Crystal record: NaBaIn3P4 (P-43m)

This crystal was modelled from NaSrIn3P4 (P-43m; itself a randomly generated crystal) by replacing Sr by Ba.

How was it computed?
VASP relaxed the cell in PBE, with PBE PAW potentials (Na_pv, P, In_d, Ba_sv), a 500 eV cutoff, Gaussian smearing of 0.02 eV. That geometry also served for the hybrid HSEsol (VASP) and MS2 (GPAW). A copy was also relaxed with the machine-learned potential MACE-MPA-0+D3(BJ).

Computing times, on virtual CPUs of a shared server
Method | k-points | One run
PBE (VASP) | 4×4×4 | not given
MS2 (GPAW) | 4×4×4 | 3.3 min on 2 CPUs
HSEsol (VASP) | 3×3×3 | not given
MACE-MPA-0+D3(BJ) | n/a | under 1 s on 1 CPU
One run is the wall time to compute the 9-atom cell from scratch, at fixed geometry with those k-points, plus any analysis of its bands, orbitals and charges, which differs between methods.

The formation energy's elemental references include orthorhombic P.

Where are the atoms?
The crystal is cubic (P-43m). Its primitive cell in extended XYZ format, in Å:
9
Lattice="-6.457 0 0 0 0 6.457 0 6.457 0" pbc="T T T"
Na -3.229 3.229 3.229
P -1.722 4.736 1.722
P -4.736 1.722 1.722
P -4.736 4.736 4.736
P -1.722 1.722 4.736
Ba 0 0 0
In -3.229 3.229 0
In -3.229 0 3.229
In 0 3.229 3.229

Ba has 4 P at 2.98 Å.

What does the calculation predict?
Band gap (eV): PBE gives 0.00, HSEsol gives 0.42, MS2 gives 0.18
Formation energy (eV/atom): PBE gives −0.245, MACE-MPA-0+D3(BJ) gives −0.200
Volume per atom (Å³): PBE gives 29.91, MACE-MPA-0+D3(BJ) gives 28.91
Highest TO phonon at Γ (cm⁻¹): PBE gives 347, MACE-MPA-0+D3(BJ) gives 368

It has no band gap in PBE.

What is known of its stability?
At 0 K, PBE finds no imaginary vibration at the zone centre, though MACE-MPA-0+D3(BJ) finds it unstable against strain.